Relaxed structures from a DFT study of the (21-33) twin boundary in hcp Os

They can include metastable forms and reference structures, such as a clean host or a free molecule. Learned potentials proposed many of the starting structures, and made any amorphous part.

One form of the boundary (Os64), relaxed in r2SCAN:
64
Lattice="5.1125 0 0 0.7332 7.2069 0 0 0 24.9244" pbc="T T T"
Os 1.979 5.557 0.269
Os 4.537 4.768 0.388
Os 2.003 0.856 1.073
Os 4.557 0.09 1.197
Os 2.703 3.389 1.693
Os 5.236 2.591 1.866
Os 3.463 5.936 2.593
Os 0.908 5.136 2.671
Os 3.45 1.206 3.413
Os 0.892 0.407 3.6
Os 4.152 3.776 3.93
Os 1.605 2.937 3.974
Os 2.325 5.431 4.944
Os 4.916 6.206 4.91
Os 3.175 2.733 6.005
Os 0.579 3.62 6.124
Os 2.434 0.242 6.522
Os 4.971 0.998 6.685
Os 2.432 4.901 7.465
Os 4.968 5.737 7.522
Os 1.667 2.378 8.181
Os 4.231 3.188 8.341
Os 1.69 7.078 8.85
Os 3.516 0.657 9.009
Os 0.964 4.566 9.682
Os 3.529 5.352 9.817
Os 0.211 2.025 10.458
Os 2.76 2.811 10.583
Os 5.336 6.722 11.204
Os 2.045 0.284 11.332
Os 4.615 4.187 11.946
Os 2.056 4.984 12.069
Os 3.866 1.65 12.731
Os 1.308 2.439 12.851
Os 3.843 6.351 13.535
Os 1.289 7.117 13.659
Os 3.143 3.818 14.155
Os 0.609 4.616 14.329
Os 2.383 1.271 15.055
Os 4.938 2.071 15.133
Os 2.395 6.001 15.875
Os 4.954 6.8 16.063
Os 1.693 3.431 16.392
Os 4.241 4.27 16.436
Os 0.929 1.001 17.372
Os 3.52 1.776 17.406
Os 2.671 4.473 18.467
Os 5.267 3.586 18.586
Os 3.412 6.965 18.984
Os 0.874 6.209 19.147
Os 3.414 2.306 19.927
Os 0.877 1.47 19.984
Os 4.179 4.829 20.643
Os 1.615 4.018 20.803
Os 4.156 0.129 21.312
Os 2.329 6.55 21.472
Os 4.882 2.641 22.144
Os 2.317 1.855 22.279
Os 5.635 5.181 22.92
Os 3.086 4.396 23.045
Os 0.51 0.485 23.666
Os 3.801 6.923 23.794
Os 1.23 3.02 24.408
Os 3.789 2.223 24.531

The cleaved cell (Os64), relaxed in r2SCAN:
64
Lattice="5.1125 0 0 0.7332 7.2069 0 0 0 37.9244" pbc="T T F"
Os 3.17 2.742 7.109
Os 0.606 3.476 7.224
Os 2.455 0.259 7.854
Os 4.954 1.013 7.925
Os 2.447 4.931 8.46
Os 4.992 5.682 8.56
Os 1.678 2.351 9.247
Os 4.252 3.173 9.362
Os 1.696 7.055 10.013
Os 3.508 0.632 10.145
Os 0.978 4.559 10.738
Os 3.536 5.322 10.863
Os 0.216 2.013 11.545
Os 2.771 2.795 11.659
Os 5.328 6.694 12.298
Os 2.043 0.262 12.444
Os 4.627 4.175 13.011
Os 2.073 4.964 13.146
Os 3.87 1.635 13.813
Os 1.314 2.423 13.934
Os 3.844 6.334 14.635
Os 1.285 7.101 14.751
Os 3.148 3.799 15.236
Os 0.614 4.604 15.408
Os 2.388 1.255 16.143
Os 4.945 2.056 16.213
Os 2.401 5.985 16.964
Os 4.96 6.789 17.15
Os 1.699 3.42 17.474
Os 4.245 4.255 17.516
Os 0.935 0.996 18.456
Os 3.527 1.77 18.493
Os 2.674 4.489 19.542
Os 5.269 3.599 19.669
Os 3.412 6.976 20.08
Os 0.874 6.222 20.226
Os 3.414 2.324 21.013
Os 0.877 1.486 21.071
Os 4.176 4.844 21.723
Os 1.611 4.033 21.883
Os 4.147 0.145 22.391
Os 2.326 6.563 22.549
Os 4.879 2.66 23.235
Os 2.317 1.876 23.364
Os 5.629 5.199 23.993
Os 3.076 4.417 24.127
Os 0.506 0.505 24.744
Os 3.797 6.939 24.869
Os 1.241 3.042 25.506
Os 3.796 2.255 25.638
Os 1.964 5.566 26.266
Os 4.518 4.787 26.389
Os 1.986 0.883 27.045
Os 4.54 0.123 27.169
Os 2.702 3.403 27.786
Os 5.268 2.621 27.922
Os 3.444 5.946 28.56
Os 0.868 5.122 28.68
Os 0.899 0.495 29.45
Os 3.445 1.246 29.356
Os 4.143 3.79 30.007
Os 1.644 3.031 30.07
Os 4.907 6.252 30.7
Os 2.361 5.517 30.816

The cleaved cell (Os64), relaxed in r2SCAN:
64
Lattice="5.1125 0 0 0.7332 7.2069 0 0 0 37.9244" pbc="T T F"
Os 2.441 4.888 7.104
Os 4.989 5.623 7.221
Os 1.721 2.393 7.853
Os 4.217 3.154 7.92
Os 1.705 7.069 8.473
Os 3.525 0.613 8.581
Os 0.947 4.484 9.236
Os 3.523 5.313 9.358
Os 0.234 1.986 10.013
Os 2.777 2.77 10.14
Os 5.345 6.697 10.761
Os 2.059 0.249 10.889
Os 4.611 4.16 11.515
Os 2.054 4.948 11.638
Os 3.87 1.614 12.293
Os 1.314 2.403 12.419
Os 3.852 6.314 13.097
Os 1.3 7.081 13.223
Os 3.145 3.783 13.721
Os 0.614 4.581 13.894
Os 2.39 1.235 14.623
Os 4.943 2.035 14.699
Os 2.403 5.959 15.437
Os 4.961 6.763 15.63
Os 1.697 3.396 15.959
Os 4.245 4.231 16.003
Os 0.937 0.959 16.939
Os 3.528 1.739 16.972
Os 2.677 4.436 18.034
Os 5.276 3.55 18.153
Os 3.42 6.93 18.556
Os 0.878 6.173 18.712
Os 3.418 2.278 19.495
Os 0.883 1.439 19.552
Os 4.186 4.794 20.206
Os 1.618 3.987 20.375
Os 4.157 0.094 20.876
Os 2.334 6.515 21.034
Os 4.888 2.604 21.722
Os 2.323 1.821 21.849
Os 0.524 5.148 22.483
Os 3.087 4.361 22.612
Os 0.5 0.451 23.22
Os 3.799 6.883 23.339
Os 1.251 2.99 23.995
Os 3.806 2.206 24.12
Os 1.993 5.51 24.76
Os 4.545 4.733 24.897
Os 1.981 0.827 25.496
Os 4.535 0.046 25.639
Os 2.705 3.354 26.269
Os 5.26 2.576 26.39
Os 3.467 5.882 27.059
Os 0.91 5.122 27.183
Os 3.441 1.194 27.787
Os 0.897 0.411 27.921
Os 4.181 3.735 28.565
Os 1.607 2.911 28.684
Os 4.921 6.243 29.363
Os 2.375 5.491 29.463
Os 4.885 1.574 30.007
Os 2.388 0.821 30.075
Os 0.537 4.041 30.705
Os 3.103 3.304 30.82
